Relaxed surfaces of Cu4Te5S (Pmmn)

Miller indices refer to the conventional cell with roughly a = 7.9 Å, b = 8.6 Å, c = 6.7 Å. A slab's termination, or an adsorbate's site, needn't be the most stable one. Unless it was free, the lattice is the bulk crystal's, which may come from another functional.

A (100) slab (16 Cu, 4 S and 20 Te atoms), relaxed in r2SCAN:
40
Lattice="6.6514 0 0 0 8.7351 0 0 0 30.2853" pbc="T T F"
Te 5.178 0.762 7.301
Te 5.178 3.606 7.301
Cu 3.405 2.184 8.444
Te 5.517 6.551 8.892
Cu 0.125 0.2 9.226
S 1.389 2.184 9.216
Cu 0.125 4.168 9.226
Cu 2.733 2.184 11.039
Te 1.734 5.173 11.034
Te 1.734 7.93 11.034
Cu 4.137 6.551 11.069
Te 5.04 0.813 11.252
Te 5.04 3.555 11.252
S 5.326 6.551 13.01
Cu 6.637 4.56 13.13
Cu 6.637 8.542 13.13
Te 1.423 2.184 13.242
Cu 3.954 6.551 14.791
Te 1.666 5.168 15.073
Te 1.666 7.934 15.073
Te 4.985 0.801 15.212
Te 4.985 3.567 15.212
Cu 2.697 2.184 15.494
Te 5.228 6.551 17.043
Cu 0.015 0.193 17.155
Cu 0.015 4.175 17.155
S 1.325 2.184 17.276
Te 1.612 5.181 19.033
Te 1.612 7.922 19.033
Cu 2.515 2.184 19.217
Cu 3.918 6.551 19.246
Te 4.917 0.805 19.251
Te 4.917 3.562 19.251
Cu 6.526 4.567 21.06
S 5.262 6.551 21.069
Cu 6.526 8.536 21.06
Te 1.135 2.184 21.393
Cu 3.247 6.551 21.842
Te 1.474 5.129 22.985
Te 1.474 7.973 22.985

A (100) slab (16 Cu, 4 S and 20 Te atoms), relaxed in r2SCAN with the first 20 atoms held:
40
Lattice="6.6514 0 0 0 8.7351 0 0 0 28.5307" pbc="T T F"
Cu 0.078 0.172 11.148
S 1.363 2.184 11.148
Cu 0.078 4.196 11.148
Te 5.268 6.551 11.148
Cu 2.706 2.184 12.951
Te 4.999 0.803 13.134
Te 4.999 3.564 13.134
Te 1.652 5.171 13.181
Te 1.652 7.932 13.181
Cu 3.945 6.551 13.364
Te 1.383 2.184 15.167
Cu 6.573 4.54 15.167
S 5.289 6.551 15.167
Cu 6.573 8.563 15.167
Cu 3.945 6.551 16.969
Te 4.999 0.803 17.2
Te 4.999 3.564 17.2
Te 1.652 5.171 17.152
Te 1.652 7.932 17.152
Cu 2.706 2.184 17.382
Te 1.076 2.184 7.136
S 5.555 6.551 7.195
Cu 6.554 4.547 7.514
Cu 6.554 8.556 7.514
Cu 4.077 6.551 8.836
Cu 2.538 2.184 9.227
Te 1.781 5.176 9.158
Te 1.781 7.927 9.158
Te 4.887 0.813 9.251
Te 4.887 3.555 9.251
S 1.238 2.184 19.128
Te 5.376 6.551 19.097
Cu 0.067 0.153 19.263
Cu 0.067 4.215 19.263
Cu 3.166 2.184 20.049
Cu 3.331 6.551 20.362
Te 4.945 0.804 21.205
Te 4.945 3.564 21.205
Te 1.505 5.17 21.376
Te 1.505 7.933 21.376

A (010) slab (16 Cu, 4 S and 20 Te atoms), relaxed in r2SCAN:
40
Lattice="6.6514 0 0 0 8.0365 0 0 0 31.3862" pbc="T T F"
Te 4.59 4.055 7.685
Te 4.59 8 7.685
Cu 5.725 2.009 8.846
Cu 2.426 0.118 9.011
Cu 2.426 3.9 9.011
Te 1.106 6.027 9.087
S 1.298 2.009 9.247
Te 4.79 4.022 10.46
Te 4.79 8.032 10.46
Cu 0.094 2.009 11.267
Cu 6.403 6.027 11.411
Te 1.547 4.103 12.112
Te 1.547 7.952 12.112
Te 5.189 2.009 13.426
Cu 3.862 4.213 13.429
S 5.186 6.027 13.429
Cu 3.862 7.842 13.429
Te 1.597 4.061 14.87
Te 1.597 7.994 14.87
Cu 6.507 6.027 15.502
Cu 0.144 2.009 15.884
Te 5.055 0.043 16.516
Te 5.055 3.976 16.516
Cu 2.789 0.195 17.957
S 1.465 2.009 17.957
Cu 2.789 3.823 17.957
Te 1.462 6.027 17.96
Te 5.104 0.085 19.274
Te 5.104 3.933 19.274
Cu 0.248 2.009 19.975
Cu 6.557 6.027 20.119
Te 1.862 0.004 20.926
Te 1.862 4.014 20.926
S 5.353 6.027 22.139
Te 5.546 2.009 22.299
Cu 4.226 4.137 22.375
Cu 4.226 7.918 22.375
Cu 0.927 6.027 22.54
Te 2.062 0.037 23.702
Te 2.062 3.982 23.702

A (011) slab (16 Cu, 4 S and 20 Te atoms), relaxed in r2SCAN with the first 18 atoms held:
40
Lattice="8.0365 0 0 0 10.9793 0 0 0 23.8728" pbc="T T F"
Cu 4.225 10.327 9.791
Cu 7.83 10.327 9.791
S 2.009 4.387 10.382
Te 6.027 4.374 10.398
Cu 2.009 6.765 10.579
Cu 6.027 7.134 10.663
Te 2.009 9.525 10.843
S 6.027 9.513 10.86
Cu 0.207 3.573 11.451
Cu 3.811 3.573 11.451
Te 0.024 1.085 12.439
Te 3.994 1.085 12.439
Te 4.042 6.588 12.422
Te 8.013 6.588 12.422
Cu 6.027 10.335 13.1
Cu 2.009 10.514 13.433
Te 4.042 8.784 14.094
Te 8.013 8.784 14.094
Te 0.029 4.95 7.076
Te 3.989 4.95 7.076
Te 4.599 10.305 7.229
Te 7.456 10.305 7.229
Cu 6.027 3.524 7.944
Cu 2.009 3.624 8.224
Te 4.08 1.826 8.441
Te 7.974 1.826 8.441
Te 4.032 7.173 8.691
Te 8.023 7.173 8.691
Te 0.168 3.648 14.14
Te 3.85 3.648 14.14
Cu 0.403 0.942 14.975
Cu 3.615 0.942 14.975
Cu 4.154 6.275 15.081
Cu 7.901 6.275 15.081
Cu 6.027 3.552 15.531
Cu 2.009 3.003 15.899
Te 6.027 1.073 16.03
S 6.027 5.68 16.141
Te 2.009 5.534 16.313
S 2.009 0.875 16.474

A (021) slab (24 Cu, 6 S and 30 Te atoms), relaxed in r2SCAN with the first 24 atoms held:
60
Lattice="8.0365 0 0 0 15.9144 0 0 0 25.7066" pbc="T T F"
Te 4.042 9.415 10.781
Te 8.013 9.415 10.781
Te 0.024 5.735 11.275
Te 3.994 5.735 11.275
Te 6.027 2.44 11.787
S 2.009 2.457 11.776
Cu 0.207 1.334 12.513
Cu 3.811 1.334 12.513
Te 0.024 14.574 12.618
Te 3.994 14.574 12.618
Cu 6.027 12.723 12.667
Cu 2.009 4.635 12.752
Cu 6.027 4.954 12.954
Cu 2.009 12.781 13.04
Te 4.042 10.93 13.088
Te 8.013 10.93 13.088
Cu 4.225 8.255 13.193
Cu 7.83 8.255 13.193
Te 2.009 7.15 13.919
S 6.027 7.132 13.931
Te 4.042 3.855 14.432
Te 8.013 3.855 14.432
Te 0.024 0.175 14.926
Te 3.994 0.175 14.926
Te 4.582 14.898 7.125
Te 7.473 14.898 7.125
S 2.009 7.836 8.127
Te 6.027 8.204 8.108
Te 0.024 4.309 8.863
Te 3.994 4.309 8.863
Cu 4.261 13.211 8.949
Cu 7.793 13.211 8.949
Cu 0.116 7.036 8.966
Cu 3.902 7.036 8.966
Te 2.009 12.233 9.003
Te 4.095 0.93 9.095
Te 7.96 0.93 9.095
Cu 6.027 2.665 9.155
Cu 2.009 9.741 9.227
Cu 2.009 2.658 9.463
Cu 6.027 10.394 9.474
S 6.027 12.529 10.066
S 2.009 12.975 15.641
Cu 6.027 6.932 16.243
Cu 2.009 15.11 16.232
Cu 6.027 15.762 16.479
Cu 2.009 6.924 16.551
Te 0.077 8.659 16.612
Te 3.942 8.659 16.612
Cu 4.134 2.553 16.741
Cu 7.921 2.553 16.741
Te 6.027 13.271 16.703
Te 4.042 5.28 16.843
Te 8.012 5.28 16.843
Cu 0.243 12.292 16.758
Cu 3.775 12.292 16.758
Te 2.009 1.385 17.598
S 6.027 1.753 17.58
Te 0.564 10.606 18.582
Te 3.455 10.606 18.582
